Relaxed surfaces of CaNi2 (Fd-3m)

Miller indices refer to the conventional cell with roughly a = 7.1 Å. A slab's termination, or an adsorbate's site, needn't be the most stable one. Unless it was free, the lattice is the bulk crystal's, which may come from another functional.

A (111) slab (12 Ca and 24 Ni atoms), relaxed in RPBE:
36
Lattice="5.1579 0 0 0 8.9338 0 0 0 27.6543" pbc="T T F"
Ni 3.868 2.226 7.831
Ca 1.289 3.724 7.845
Ca 3.868 8.178 7.941
Ni 0.038 1.432 9.638
Ni 2.541 1.432 9.638
Ni 3.868 3.811 9.601
Ni 2.581 5.977 9.658
Ni 5.156 5.977 9.658
Ni 1.289 8.168 9.692
Ca 1.289 3.721 11.135
Ca 3.868 8.185 11.19
Ni 3.868 5.213 11.729
Ni 1.289 0.742 11.758
Ca 3.868 2.238 12.233
Ca 1.289 6.695 12.257
Ni 2.584 0.004 13.843
Ni 5.153 0.004 13.843
Ni 1.289 2.233 13.827
Ni 2.584 4.463 13.812
Ni 5.153 4.463 13.812
Ni 3.868 6.7 13.827
Ca 3.868 2.229 15.421
Ca 1.289 6.706 15.397
Ni 1.289 3.725 15.896
Ni 3.868 8.188 15.925
Ca 1.289 0.746 16.519
Ca 3.868 5.215 16.464
Ni 0.038 3.034 18.016
Ni 2.541 3.034 18.016
Ni 1.289 5.233 17.962
Ni 2.581 7.424 17.996
Ni 5.156 7.424 17.996
Ni 3.868 0.656 18.053
Ca 3.868 5.223 19.713
Ca 1.289 0.742 19.809
Ni 3.868 2.241 19.823

A (111) slab with H added as an adsorbate (24 Ca, 1 H and 48 Ni atoms), relaxed in RPBE with the first 42 atoms held:
73
Lattice="5.1579 8.9338 0 -5.1579 8.9338 0 0 0 27.6543" pbc="T T F"
Ca 1.289 3.724 6.595
Ni -1.289 11.16 6.581
Ni 3.868 11.16 6.581
Ca 1.289 12.658 6.595
Ca -1.289 8.178 6.691
Ca 3.868 8.178 6.691
Ni 0.038 1.432 8.388
Ni -1.289 3.811 8.351
Ni -2.577 5.977 8.408
Ni -0.002 5.977 8.408
Ni 2.581 5.977 8.408
Ni -3.868 8.168 8.442
Ni 1.289 8.168 8.442
Ni -2.617 10.366 8.388
Ni 0.038 10.366 8.388
Ni 2.541 10.366 8.388
Ni -1.289 12.744 8.351
Ni -0.002 14.911 8.408
Ca 1.289 3.721 9.885
Ca -1.289 8.185 9.94
Ca 3.868 8.185 9.94
Ca 1.289 12.655 9.885
Ni -1.289 5.213 10.479
Ni -3.868 9.676 10.508
Ni 1.289 9.676 10.508
Ni -1.289 14.146 10.479
Ca -1.289 2.238 10.983
Ca 1.289 6.695 11.007
Ca -1.289 11.171 10.983
Ca 1.289 15.628 11.007
Ni 1.289 2.233 12.577
Ni -2.574 4.463 12.562
Ni -0.005 4.463 12.562
Ni -1.289 6.7 12.577
Ni 3.868 6.7 12.577
Ni -2.574 8.938 12.593
Ni -0.005 8.938 12.593
Ni 2.584 8.938 12.593
Ni 5.153 8.938 12.593
Ni 1.289 11.167 12.577
Ni -2.574 13.396 12.562
Ni -0.005 13.396 12.562
Ca -3.866 6.711 14.148
Ca 1.286 6.707 14.147
Ca -1.293 11.157 14.173
Ca 3.867 11.165 14.161
Ni 1.3 3.728 14.639
Ni 1.272 12.664 14.641
Ni -1.291 8.186 14.681
Ni 3.867 8.18 14.664
Ca -1.293 5.218 15.214
Ca -1.289 14.149 15.211
Ca -3.865 9.677 15.292
Ca 1.285 9.679 15.272
Ni 0.022 3.04 16.725
Ni 1.294 5.23 16.712
Ni 2.585 7.422 16.741
Ni 3.859 9.602 16.745
Ni 1.298 14.157 16.715
Ni -0.004 16.359 16.743
Ni -2.577 7.418 16.759
Ni 0.003 7.42 16.755
Ni -1.286 9.576 16.818
Ni -2.623 11.969 16.774
Ni 0.057 11.966 16.766
Ni 2.563 11.959 16.769
Ca -1.273 5.155 18.465
Ca -1.277 14.144 18.458
Ni -1.227 2.187 18.578
Ca 1.366 9.731 18.571
Ca -3.954 9.767 18.639
Ni -1.271 11.171 18.567
H -0.72 1.673 19.963

A (111) slab with H added as an adsorbate (24 Ca, 1 H and 48 Ni atoms), relaxed in RPBE with the first 42 atoms held:
73
Lattice="5.1579 8.9338 0 -5.1579 8.9338 0 0 0 27.6543" pbc="T T F"
Ca 1.289 3.724 6.595
Ni -1.289 11.16 6.581
Ni 3.868 11.16 6.581
Ca 1.289 12.658 6.595
Ca -1.289 8.178 6.691
Ca 3.868 8.178 6.691
Ni 0.038 1.432 8.388
Ni -1.289 3.811 8.351
Ni -2.577 5.977 8.408
Ni -0.002 5.977 8.408
Ni 2.581 5.977 8.408
Ni -3.868 8.168 8.442
Ni 1.289 8.168 8.442
Ni -2.617 10.366 8.388
Ni 0.038 10.366 8.388
Ni 2.541 10.366 8.388
Ni -1.289 12.744 8.351
Ni -0.002 14.911 8.408
Ca 1.289 3.721 9.885
Ca -1.289 8.185 9.94
Ca 3.868 8.185 9.94
Ca 1.289 12.655 9.885
Ni -1.289 5.213 10.479
Ni -3.868 9.676 10.508
Ni 1.289 9.676 10.508
Ni -1.289 14.146 10.479
Ca -1.289 2.238 10.983
Ca 1.289 6.695 11.007
Ca -1.289 11.171 10.983
Ca 1.289 15.628 11.007
Ni 1.289 2.233 12.577
Ni -2.574 4.463 12.562
Ni -0.005 4.463 12.562
Ni -1.289 6.7 12.577
Ni 3.868 6.7 12.577
Ni -2.574 8.938 12.593
Ni -0.005 8.938 12.593
Ni 2.584 8.938 12.593
Ni 5.153 8.938 12.593
Ni 1.289 11.167 12.577
Ni -2.574 13.396 12.562
Ni -0.005 13.396 12.562
Ca -3.868 6.706 14.135
Ca 1.289 6.707 14.162
Ca -1.288 11.163 14.165
Ca 3.867 11.163 14.165
Ni 1.289 12.657 14.639
Ni 1.289 3.724 14.651
Ni -1.292 8.189 14.678
Ni 3.871 8.189 14.678
Ca -1.288 5.216 15.21
Ca -1.291 14.15 15.21
Ca -3.868 9.682 15.261
Ca 1.289 9.677 15.271
Ni -2.584 7.426 16.73
Ni 1.289 14.167 16.694
Ni 0.005 16.36 16.73
Ni 0.035 3.033 16.757
Ni 1.289 5.206 16.753
Ni -0.032 7.439 16.79
Ni 2.611 7.439 16.79
Ni -1.294 9.596 16.799
Ni 3.873 9.596 16.799
Ni -2.614 11.967 16.757
Ni 0.035 11.965 16.756
Ni 2.544 11.965 16.756
H 1.289 6.694 17.613
Ca -1.386 5.203 18.46
Ca -1.193 14.136 18.46
Ni -1.282 2.245 18.569
Ca -3.868 9.664 18.552
Ca 1.289 9.767 18.566
Ni -1.297 11.179 18.569
